Relaxed point defects in Sn2O3 (R-3)

Each is one defect in a periodic cell, named by the atoms that it adds and removes. Nearby atoms may have rearranged, and its site needn't be the most stable one. Unless it was free, the lattice is the bulk crystal's, which may come from another functional.

Nb in place of one Sn atom (NbO36Sn23, charge +1), relaxed in r2SCAN+rVV10:
60
Lattice="5.314 -9.2041 0 -2.657 -7.6701 6.8674 -7.971 -1.534 -6.8674" pbc="T T T"
O -6.224 -4.545 -5.757
O -3.575 -9.145 -5.743
Sn -2.639 -10.746 -4.647
Sn -5.315 -6.146 -4.643
Sn -2.679 -13.816 -2.237
Sn -5.337 -9.178 -2.239
Sn 0.012 -9.191 -2.232
Sn -2.659 -4.582 -2.233
O -4.487 -13.789 -1.095
O -7.041 -12.203 -1.13
O -1.758 -12.175 -1.095
O -4.347 -10.799 -1.106
O 0.904 -10.788 -1.102
O -7.162 -9.195 -1.136
O -1.874 -9.24 -1.107
O 3.455 -9.198 -1.124
O -9.71 -7.604 -1.115
O -4.392 -7.634 -1.096
O 0.924 -7.615 -1.122
O -7.054 -6.195 -1.131
O -1.738 -6.205 -1.138
O -4.514 -4.6 -1.132
O 0.802 -4.596 -1.133
O -1.744 -3.009 -1.106
Sn -5.317 -15.341 0.006
Sn -5.333 -12.279 0.006
Sn 0.021 -12.278 0.004
Sn -7.978 -10.735 -0.016
Nb -2.659 -10.74 -0.002
Sn 2.662 -10.731 0.007
Sn -7.975 -7.668 -0.005
Sn 2.66 -7.666 0.003
Sn -2.655 -7.649 0.004
Sn -5.322 -6.135 -0.011
Sn 0.003 -6.134 -0.015
Sn 0.002 -3.066 -0.001
O -3.573 -15.393 1.114
O -6.111 -13.804 1.138
O -0.828 -13.796 1.098
O -3.557 -12.164 1.114
O 1.734 -12.203 1.132
O -6.218 -10.774 1.086
O -0.964 -10.792 1.097
O 4.398 -10.795 1.117
O -8.766 -9.206 1.12
O -3.446 -9.245 1.108
O 1.847 -9.202 1.128
O -6.237 -7.602 1.119
O -0.919 -7.628 1.097
O -3.589 -6.193 1.115
O 1.728 -6.197 1.112
O -0.808 -4.61 1.113
Sn -2.644 -13.837 2.236
Sn -5.332 -9.197 2.231
Sn 0.025 -9.194 2.235
Sn -2.636 -4.608 2.228
Sn -0.014 -12.264 4.637
Sn -2.674 -7.657 4.642
O -1.743 -9.259 5.741
O 0.919 -13.852 5.755

Nb in place of one Sn atom (NbO36Sn23, charge -1), loosely relaxed in r2SCAN+rVV10:
60
Lattice="5.314 -9.2041 0 -2.657 -7.6701 6.8674 -7.971 -1.534 -6.8674" pbc="T T T"
O -3.575 -9.126 -5.807
O -6.242 -4.546 -5.806
Sn -2.664 -10.724 -4.687
Sn -5.323 -6.142 -4.688
Sn 0.072 -9.254 -2.312
Sn -2.629 -13.641 -2.162
Sn -5.338 -9.165 -2.237
Sn -2.725 -4.616 -2.225
O -4.503 -7.459 -1.345
O -4.541 -13.75 -1.178
O -1.622 -9.373 -1.192
O -7.191 -9.177 -1.158
O 3.471 -9.211 -1.162
O 0.938 -7.615 -1.165
O -1.773 -6.236 -1.151
O 0.797 -4.618 -1.163
O -4.579 -4.523 -1.152
O -7.014 -12.176 -1.147
O 0.946 -10.815 -1.129
O -9.694 -7.601 -1.138
O -7.108 -6.113 -1.094
O -1.75 -3.029 -1.138
O -1.83 -12.103 -0.967
O -4.372 -10.624 -0.927
Sn -5.31 -15.315 -0.06
Sn -2.73 -7.749 -0.085
Sn 2.66 -7.662 -0.057
Sn -5.296 -12.242 0.02
Sn -0.059 -12.207 0.017
Sn -7.986 -10.728 -0.044
Sn 2.658 -10.745 -0.021
Sn -7.96 -7.647 -0.003
Sn -0.03 -6.171 -0.043
Sn -5.331 -6.096 -0.036
Sn -0.005 -3.085 -0.046
Nb -2.704 -10.448 0.258
O -3.588 -6.134 1.037
O -3.604 -15.393 1.103
O -6.142 -13.81 1.08
O -0.8 -13.782 1.149
O -3.567 -12.274 1.065
O 1.715 -12.188 1.114
O -6.301 -10.822 1.139
O 4.405 -10.796 1.071
O -8.789 -9.201 1.091
O 1.889 -9.19 1.099
O -6.186 -7.643 1.052
O -0.878 -7.596 1.135
O 1.74 -6.184 1.055
O -0.813 -4.609 1.076
O -0.905 -10.713 1.187
O -3.5 -9.777 1.905
Sn -2.668 -13.797 2.212
Sn -2.664 -4.615 2.177
Sn 0.081 -9.111 2.252
Sn -5.478 -9.294 2.397
Sn -0.009 -12.238 4.612
Sn -2.657 -7.649 4.604
O 0.926 -13.857 5.685
O -1.743 -9.273 5.696

Nb in place of one Sn atom (NbO36Sn23, charge -3), loosely relaxed in r2SCAN+rVV10:
60
Lattice="5.314 -9.2041 0 -2.657 -7.6701 6.8674 -7.971 -1.534 -6.8674" pbc="T T T"
O -3.514 -9.103 -5.89
O -6.24 -4.536 -5.864
Sn -5.04 -6.017 -4.888
Sn -2.584 -10.666 -4.742
Sn -2.348 -13.682 -2.217
Sn -0.018 -9.218 -2.177
Sn -5.198 -8.936 -2.225
Sn -2.741 -4.705 -2.063
O -4.28 -14.095 -1.512
O -7.143 -9.197 -1.263
O 3.421 -9.241 -1.155
O -9.672 -7.749 -1.221
O -4.348 -7.334 -1.188
O 0.623 -4.641 -1.15
O 0.913 -7.568 -1.079
O -6.985 -6.191 -1.107
O -1.77 -12.032 -0.976
O 0.914 -10.772 -1.015
O -4.577 -4.49 -0.998
O -1.822 -3.047 -1.023
O -1.587 -9.251 -0.943
O -1.79 -6.215 -0.882
O -4.154 -10.092 -0.806
Sn -5.253 -12.217 -0.74
Sn -5.256 -15.353 -0.276
Sn -7.993 -10.808 -0.238
Sn -7.927 -7.713 -0.076
Sn 2.687 -7.635 -0.067
Sn -0.042 -3.072 0.003
Sn -0.093 -12.165 0.134
Sn 2.635 -10.72 0.057
Sn -5.312 -6.09 0.117
Sn -0.006 -6.135 0.119
Sn -2.676 -7.725 0.269
Nb -2.774 -10.483 0.425
O -6.067 -13.753 0.666
O -3.612 -12.313 0.798
O -6.338 -10.959 0.902
O -3.611 -15.466 0.996
O -8.759 -9.272 0.994
O 1.862 -6.084 1.022
O 4.4 -10.764 1.126
O -6.203 -7.706 1.068
O -0.917 -13.773 1.185
O 1.939 -9.124 1.157
O -0.783 -4.547 1.226
O 1.678 -12.105 1.255
O -0.898 -10.687 1.349
O -3.636 -6.006 1.271
O -0.732 -7.492 1.413
Sn -2.884 -13.775 2.084
O -3.718 -10.017 2.088
Sn -5.718 -9.586 2.337
Sn -2.652 -4.503 2.338
Sn 0.178 -9.121 2.387
Sn -0.302 -12.446 4.477
Sn -2.757 -7.708 4.536
O 0.513 -10.812 5.405
O 0.927 -13.965 5.527
O -1.868 -9.264 5.675

Nb in place of one Sn atom (NbO36Sn23, charge -2, atomic moments summing to 0.9 μB), loosely relaxed in r2SCAN+rVV10:
60
Lattice="5.314 -9.2041 0 -2.657 -7.6701 6.8674 -7.971 -1.534 -6.8674" pbc="T T T"
O -3.557 -9.132 -5.85
O -6.256 -4.541 -5.84
Sn -2.67 -10.727 -4.714
Sn -5.298 -6.109 -4.716
Sn 0.012 -9.25 -2.32
Sn -5.291 -9.126 -2.216
Sn -2.751 -4.67 -2.182
Sn -2.589 -13.642 -2.141
O -1.717 -9.377 -1.307
O -4.469 -7.457 -1.251
O -4.522 -13.758 -1.199
O -7.021 -12.21 -1.169
O -7.181 -9.177 -1.166
O 3.474 -9.211 -1.206
O -9.677 -7.604 -1.172
O 0.935 -7.606 -1.158
O 0.793 -4.605 -1.195
O -1.763 -3.036 -1.161
O 0.915 -10.805 -1.117
O -1.766 -6.228 -1.074
O -7.081 -6.115 -1.066
O -4.579 -4.52 -1.089
O -4.439 -10.632 -0.975
O -1.825 -12.12 -0.942
Sn -5.299 -15.316 -0.096
Sn -7.985 -10.742 -0.089
Sn 2.647 -10.739 -0.058
Sn 2.677 -7.655 -0.092
Sn -0.013 -3.073 -0.079
Sn -5.274 -12.236 0.002
Sn -7.953 -7.656 -0.008
Sn -5.31 -6.105 0.033
Sn 0.004 -6.144 -0.032
Sn -0.075 -12.192 0.073
Sn -2.666 -7.761 0.06
Nb -2.734 -10.443 0.263
O -6.136 -13.821 1.044
O 4.403 -10.784 1.027
O 1.804 -6.136 1.008
O -3.617 -15.417 1.094
O -3.572 -12.334 1.093
O 1.734 -12.164 1.126
O -6.363 -10.886 1.135
O -8.804 -9.219 1.055
O 1.938 -9.174 1.082
O -6.217 -7.648 1.092
O -3.576 -6.095 1.118
O -0.788 -4.577 1.079
O -0.803 -13.788 1.197
O -0.85 -10.665 1.204
O -0.754 -7.52 1.236
O -3.733 -9.828 1.867
Sn -2.694 -13.828 2.232
Sn -2.628 -4.567 2.195
Sn 0.142 -9.12 2.262
Sn -5.606 -9.366 2.44
Sn -0.008 -12.238 4.582
Sn -2.652 -7.641 4.562
O 0.947 -13.868 5.631
O -1.745 -9.274 5.649

Nb in place of one Sn atom (NbO36Sn23, atomic moments summing to 0.9 μB), loosely relaxed in r2SCAN+rVV10:
60
Lattice="5.314 -9.2041 0 -2.657 -7.6701 6.8674 -7.971 -1.534 -6.8674" pbc="T T T"
O -3.574 -9.128 -5.744
O -6.238 -4.544 -5.746
Sn -5.297 -6.142 -4.651
Sn -2.655 -10.738 -4.642
Sn -2.661 -13.795 -2.236
Sn -5.349 -9.192 -2.223
Sn 0.007 -9.191 -2.23
Sn -2.65 -4.611 -2.222
O -4.494 -13.783 -1.115
O -7.067 -12.214 -1.113
O -1.707 -12.231 -1.12
O -4.44 -10.77 -1.147
O 0.932 -10.786 -1.129
O -7.193 -9.195 -1.125
O -1.872 -9.229 -1.133
O 3.473 -9.191 -1.122
O -9.715 -7.6 -1.113
O -4.391 -7.615 -1.106
O 0.93 -7.615 -1.117
O -7.056 -6.192 -1.127
O -1.745 -6.223 -1.114
O -4.487 -4.614 -1.124
O 0.794 -4.604 -1.128
O -1.735 -3.016 -1.112
Sn -5.316 -15.322 -0.007
Sn 0.029 -12.282 -0.002
Sn -5.315 -12.244 -0.018
Sn -7.983 -10.733 0.001
Nb -2.63 -10.744 -0.019
Sn 2.666 -10.732 -0.009
Sn -7.982 -7.663 0.002
Sn -2.674 -7.682 0.031
Sn 2.665 -7.663 0.005
Sn -5.319 -6.14 -0.005
Sn -0.007 -6.146 -0.005
Sn -0.001 -3.072 0.004
O -3.581 -15.383 1.112
O -6.109 -13.786 1.115
O -0.808 -13.813 1.121
O -3.561 -12.172 1.114
O 1.76 -12.209 1.123
O -6.246 -10.794 1.113
O -0.897 -10.8 1.095
O 4.397 -10.791 1.111
O -8.788 -9.2 1.127
O 1.858 -9.204 1.122
O -6.251 -7.599 1.121
O -0.915 -7.637 1.107
O -3.586 -6.188 1.125
O 1.732 -6.188 1.106
O -0.808 -4.615 1.12
O -3.499 -9.195 1.152
Sn -2.645 -13.809 2.216
Sn -5.318 -9.2 2.221
Sn 0.023 -9.222 2.23
Sn -2.639 -4.608 2.229
Sn -0.022 -12.258 4.643
Sn -2.661 -7.657 4.642
O 0.916 -13.852 5.746
O -1.745 -9.265 5.747

Nb in place of one Sn atom (NbO36Sn23, charge +2, atomic moments summing to 0.7 μB), relaxed in r2SCAN+rVV10:
60
Lattice="5.314 -9.2041 0 -2.657 -7.6701 6.8674 -7.971 -1.534 -6.8674" pbc="T T T"
O -3.611 -9.134 -5.759
O -6.162 -4.445 -5.743
Sn -5.277 -6.136 -4.685
Nb -3.729 -10.626 -4.602
O -2.232 -10.611 -3.705
Sn -0.093 -9.253 -2.334
Sn -2.602 -13.748 -2.248
Sn -5.097 -9.278 -2.188
Sn -2.624 -4.581 -2.242
O -6.994 -9.22 -1.384
O 3.479 -9.2 -1.162
O -4.332 -7.647 -1.189
O 0.864 -7.609 -1.173
O -7.005 -6.206 -1.184
O -4.451 -13.792 -1.135
O -6.995 -12.205 -1.103
O -1.702 -12.244 -1.057
O -4.323 -10.858 -1.102
O 0.885 -10.795 -1.13
O -1.84 -9.23 -1.12
O -9.708 -7.711 -1.107
O -1.721 -6.173 -1.126
O -4.462 -4.602 -1.133
O 0.866 -4.548 -1.109
O -1.633 -2.973 -1.105
Sn 2.611 -7.623 -0.196
Sn -5.229 -15.344 -0.068
Sn 2.628 -10.757 -0.117
Sn -7.872 -10.678 -0.071
Sn -7.877 -7.728 -0.141
Sn -5.264 -12.3 0.048
Sn 0.03 -12.302 0.029
Sn -2.599 -7.684 -0.013
Sn -5.273 -6.152 -0.05
Sn 0.011 -6.097 -0.029
Sn -2.598 -10.764 0.05
Sn 0.07 -3.033 0.052
O -3.52 -15.515 1.046
O -6.177 -7.673 1.032
O 1.787 -6.195 1.036
O -6.071 -13.87 1.108
O -0.756 -13.859 1.129
O 1.791 -12.199 1.097
O -6.177 -10.768 1.105
O -0.856 -10.791 1.144
O -3.419 -9.21 1.113
O -0.868 -7.59 1.111
O -3.553 -6.228 1.076
O -0.753 -4.565 1.138
O -3.536 -12.239 1.16
O 4.317 -10.735 1.218
O 2.07 -9.173 1.18
Sn -2.608 -13.907 2.213
Sn -5.233 -9.194 2.23
Sn 0.037 -9.179 2.215
Sn -2.631 -4.631 2.202
Sn 0.024 -12.22 4.614
Sn -2.665 -7.698 4.577
O 1.01 -13.872 5.678
O -1.744 -9.158 5.848

Nb in place of one Sn atom (NbO36Sn23, charge +1), relaxed in HSE06:
60
Lattice="5.314 -9.2041 0 -2.657 -7.6701 6.8674 -7.971 -1.534 -6.8674" pbc="T T T"
O -3.577 -9.144 -5.75
O -6.225 -4.541 -5.767
Sn -2.64 -10.749 -4.664
Sn -5.316 -6.146 -4.665
Sn -2.681 -13.815 -2.216
Sn -5.335 -9.179 -2.222
Sn 0.011 -9.194 -2.213
Sn -2.662 -4.584 -2.214
O -4.489 -13.789 -1.084
O -7.037 -12.201 -1.116
O -1.761 -12.163 -1.082
O -4.334 -10.803 -1.095
O 0.902 -10.792 -1.092
O -7.159 -9.193 -1.123
O -1.886 -9.249 -1.098
O 3.453 -9.2 -1.114
O -9.707 -7.602 -1.102
O -4.393 -7.633 -1.086
O 0.923 -7.617 -1.114
O -7.053 -6.195 -1.121
O -1.738 -6.209 -1.131
O -4.518 -4.599 -1.121
O 0.803 -4.596 -1.125
O -1.745 -3.009 -1.098
Sn -5.317 -15.341 0.009
Sn -5.33 -12.278 0.008
Sn 0.019 -12.279 0.007
Sn -7.977 -10.733 -0.016
Nb -2.659 -10.738 -0.005
Sn 2.66 -10.733 0.007
Sn -7.973 -7.668 -0.002
Sn 2.66 -7.667 0.002
Sn -2.657 -7.649 0.002
Sn -5.321 -6.135 -0.009
Sn 0.002 -6.133 -0.019
Sn 0.002 -3.066 -0.004
O -3.572 -15.391 1.107
O -6.108 -13.802 1.129
O -0.825 -13.797 1.092
O 1.731 -12.201 1.125
O -3.554 -12.149 1.103
O -6.218 -10.775 1.077
O -0.977 -10.796 1.086
O 4.396 -10.797 1.105
O -3.432 -9.252 1.097
O -8.765 -9.206 1.111
O 1.843 -9.203 1.115
O -6.235 -7.601 1.112
O -0.921 -7.625 1.085
O -3.588 -6.195 1.105
O 1.726 -6.198 1.099
O -0.808 -4.61 1.1
Sn -2.643 -13.831 2.217
Sn -5.327 -9.2 2.211
Sn 0.021 -9.194 2.215
Sn -2.635 -4.608 2.21
Sn -0.009 -12.263 4.656
Sn -2.674 -7.655 4.662
O -1.74 -9.261 5.748
O 0.921 -13.856 5.764

Nb in place of one Sn atom (NbO36Sn23, atomic moments summing to 0.9 μB), loosely relaxed in HSE06:
60
Lattice="5.314 -9.2041 0 -2.657 -7.6701 6.8674 -7.971 -1.534 -6.8674" pbc="T T T"
O -3.575 -9.123 -5.754
O -6.239 -4.539 -5.753
Sn -2.654 -10.74 -4.671
Sn -5.299 -6.142 -4.674
Sn -2.656 -13.795 -2.212
Sn -5.347 -9.193 -2.206
Sn 0.003 -9.194 -2.206
Sn -2.655 -4.61 -2.197
O -4.493 -13.781 -1.106
O -7.066 -12.212 -1.105
O -1.707 -12.229 -1.109
O -4.437 -10.775 -1.139
O 0.928 -10.793 -1.119
O -7.189 -9.195 -1.113
O -1.88 -9.237 -1.113
O 3.469 -9.192 -1.113
O -9.71 -7.595 -1.099
O -4.392 -7.615 -1.096
O 0.927 -7.617 -1.108
O -7.051 -6.195 -1.12
O -1.744 -6.226 -1.105
O -4.493 -4.61 -1.114
O 0.793 -4.606 -1.118
O -1.734 -3.014 -1.103
Sn -5.317 -15.317 -0.006
Sn 0.025 -12.283 -0.001
Sn -5.318 -12.246 -0.02
Sn -7.982 -10.733 0
Nb -2.633 -10.747 -0.016
Sn 2.663 -10.733 -0.01
Sn -7.975 -7.661 0.002
Sn -2.676 -7.679 0.032
Sn 2.663 -7.664 0.004
Sn -5.317 -6.138 -0.006
Sn -0.008 -6.147 -0.006
Sn 0 -3.074 0.003
O -3.58 -15.383 1.101
O -6.108 -13.784 1.107
O -0.805 -13.811 1.111
O -3.562 -12.162 1.101
O 1.753 -12.207 1.112
O -6.243 -10.792 1.101
O -0.896 -10.806 1.088
O 4.394 -10.795 1.099
O -8.783 -9.198 1.115
O -3.494 -9.195 1.141
O 1.859 -9.205 1.11
O -6.247 -7.595 1.113
O -0.918 -7.636 1.099
O -3.586 -6.187 1.116
O 1.73 -6.191 1.096
O -0.808 -4.615 1.109
Sn -2.645 -13.807 2.193
Sn -5.314 -9.198 2.204
Sn 0.024 -9.228 2.206
Sn -2.642 -4.606 2.205
Sn -0.02 -12.258 4.668
Sn -2.661 -7.654 4.67
O 0.918 -13.858 5.755
O -1.743 -9.268 5.755

Nb in place of one Sn atom (NbO36Sn23, charge -1), loosely relaxed in HSE06:
60
Lattice="5.314 -9.2041 0 -2.657 -7.6701 6.8674 -7.971 -1.534 -6.8674" pbc="T T T"
O -3.576 -9.126 -5.807
O -6.243 -4.545 -5.811
Sn -2.665 -10.73 -4.701
Sn -5.319 -6.142 -4.705
Sn 0.07 -9.255 -2.299
Sn -5.341 -9.159 -2.214
Sn -2.728 -4.614 -2.204
Sn -2.63 -13.642 -2.141
O -4.496 -7.47 -1.312
O -4.539 -13.752 -1.162
O -1.629 -9.37 -1.199
O 0.941 -7.613 -1.157
O 0.797 -4.615 -1.156
O -7.014 -12.174 -1.137
O 0.945 -10.816 -1.121
O -7.188 -9.177 -1.141
O 3.47 -9.212 -1.148
O -9.697 -7.599 -1.123
O -1.772 -6.243 -1.143
O -7.104 -6.119 -1.085
O -4.575 -4.529 -1.136
O -1.752 -3.029 -1.126
O -1.82 -12.1 -0.974
O -4.361 -10.627 -0.928
Sn -5.311 -15.314 -0.053
Sn -2.718 -7.748 -0.084
Sn 2.662 -7.662 -0.053
Sn -5.295 -12.24 0.015
Sn -0.061 -12.209 0.014
Sn -7.984 -10.728 -0.04
Sn 2.655 -10.745 -0.018
Sn -7.963 -7.646 0
Sn -0.023 -6.167 -0.048
Sn -5.332 -6.098 -0.028
Sn -0.006 -3.084 -0.044
Nb -2.703 -10.442 0.242
O -3.587 -6.154 1.03
O 1.741 -6.183 1.048
O -3.604 -15.391 1.096
O -6.139 -13.806 1.072
O -0.802 -13.781 1.137
O -3.569 -12.263 1.054
O 1.712 -12.19 1.107
O -6.299 -10.825 1.128
O 4.4 -10.801 1.065
O -8.789 -9.202 1.084
O 1.885 -9.19 1.09
O -6.197 -7.633 1.053
O -0.872 -7.591 1.121
O -0.816 -4.612 1.063
O -0.917 -10.707 1.163
O -3.506 -9.771 1.862
Sn -2.672 -13.786 2.188
Sn 0.074 -9.112 2.231
Sn -2.668 -4.624 2.157
Sn -5.471 -9.302 2.379
Sn -0.004 -12.238 4.631
Sn -2.659 -7.646 4.624
O 0.928 -13.858 5.698
O -1.743 -9.271 5.711

Nb in place of one Sn atom (NbO36Sn23, charge -2, atomic moments summing to 0.9 μB), relaxed in HSE06:
60
Lattice="5.314 -9.2041 0 -2.657 -7.6701 6.8674 -7.971 -1.534 -6.8674" pbc="T T T"
O -3.557 -9.129 -5.855
O -6.259 -4.539 -5.848
Sn -2.669 -10.727 -4.728
Sn -5.295 -6.109 -4.733
Sn 0.007 -9.251 -2.3
Sn -5.292 -9.123 -2.197
Sn -2.751 -4.671 -2.162
Sn -2.589 -13.64 -2.127
O -1.714 -9.379 -1.292
O -4.523 -13.755 -1.191
O -7.025 -12.205 -1.163
O -7.18 -9.175 -1.152
O 3.475 -9.212 -1.195
O -9.677 -7.598 -1.162
O 0.94 -7.602 -1.151
O -4.47 -7.464 -1.225
O 0.792 -4.607 -1.184
O 0.92 -10.809 -1.11
O -1.766 -6.238 -1.058
O -7.08 -6.114 -1.061
O -4.574 -4.523 -1.078
O -1.766 -3.035 -1.147
O -4.44 -10.631 -0.972
O -1.814 -12.122 -0.942
Sn -5.298 -15.312 -0.093
Sn -7.989 -10.738 -0.09
Sn 2.646 -10.738 -0.054
Sn 2.677 -7.656 -0.09
Sn -0.015 -3.074 -0.078
Sn -5.279 -12.234 -0.005
Sn -7.954 -7.652 -0.008
Sn -5.314 -6.103 0.035
Sn 0.009 -6.147 -0.03
Sn -0.072 -12.192 0.07
Sn -2.663 -7.764 0.067
Nb -2.734 -10.447 0.257
O -6.138 -13.816 1.031
O 4.401 -10.786 1.022
O -8.804 -9.216 1.046
O 1.807 -6.138 1.004
O -3.618 -15.414 1.084
O -3.58 -12.336 1.076
O 1.735 -12.166 1.12
O -6.364 -10.886 1.122
O 1.936 -9.174 1.075
O -6.225 -7.634 1.09
O -3.578 -6.1 1.113
O -0.79 -4.58 1.069
O -0.805 -13.784 1.185
O -0.85 -10.662 1.188
O -0.747 -7.525 1.224
O -3.726 -9.842 1.836
Sn -2.698 -13.819 2.208
Sn 0.139 -9.124 2.246
Sn -2.632 -4.572 2.183
Sn -5.59 -9.374 2.412
Sn -0.006 -12.238 4.598
Sn -2.651 -7.636 4.581
O 0.949 -13.87 5.642
O -1.749 -9.272 5.661

Nb in place of one Sn atom (NbO36Sn23, charge -3), relaxed in HSE06:
60
Lattice="5.314 -9.2041 0 -2.657 -7.6701 6.8674 -7.971 -1.534 -6.8674" pbc="T T T"
O -3.517 -9.106 -5.891
O -6.247 -4.533 -5.858
Sn -5.038 -6.017 -4.898
Sn -2.586 -10.674 -4.756
Sn -2.362 -13.691 -2.204
Sn -0.022 -9.218 -2.163
Sn -5.201 -8.931 -2.203
Sn -2.744 -4.71 -2.043
O -4.276 -14.108 -1.495
O -7.146 -9.193 -1.243
O -9.673 -7.746 -1.204
O -4.355 -7.342 -1.163
O 3.424 -9.24 -1.148
O 0.917 -7.569 -1.072
O -6.986 -6.189 -1.098
O 0.623 -4.639 -1.141
O -1.76 -12.038 -0.98
O 0.914 -10.774 -1.015
O -1.601 -9.248 -0.955
O -4.572 -4.495 -0.988
O -1.819 -3.049 -1.016
O -1.788 -6.229 -0.872
O -4.136 -10.075 -0.804
Sn -5.258 -12.229 -0.738
Sn -5.258 -15.355 -0.268
Sn -7.993 -10.803 -0.225
Sn -7.928 -7.707 -0.066
Sn 2.688 -7.636 -0.066
Sn 2.633 -10.721 0.048
Sn -0.041 -3.071 0.006
Sn -0.092 -12.168 0.125
Sn -5.316 -6.089 0.122
Sn 0.001 -6.134 0.117
Sn -2.671 -7.73 0.268
Nb -2.774 -10.483 0.402
O -6.067 -13.76 0.667
O -3.599 -12.3 0.784
O -6.343 -10.953 0.902
O -3.613 -15.46 0.996
O -8.761 -9.267 0.993
O 1.864 -6.084 1.015
O 4.393 -10.766 1.114
O 1.936 -9.127 1.144
O -6.213 -7.688 1.071
O -0.909 -13.769 1.177
O 1.679 -12.109 1.237
O -0.788 -4.551 1.212
O -0.906 -10.684 1.318
O -3.635 -6.019 1.263
O -0.721 -7.495 1.397
O -3.706 -10.018 2.044
Sn -2.879 -13.757 2.064
Sn -5.7 -9.594 2.321
Sn -2.659 -4.511 2.318
Sn 0.172 -9.126 2.36
Sn -0.298 -12.432 4.494
Sn -2.749 -7.703 4.56
O 0.495 -10.807 5.429
O 0.926 -13.965 5.541
O -1.867 -9.259 5.693
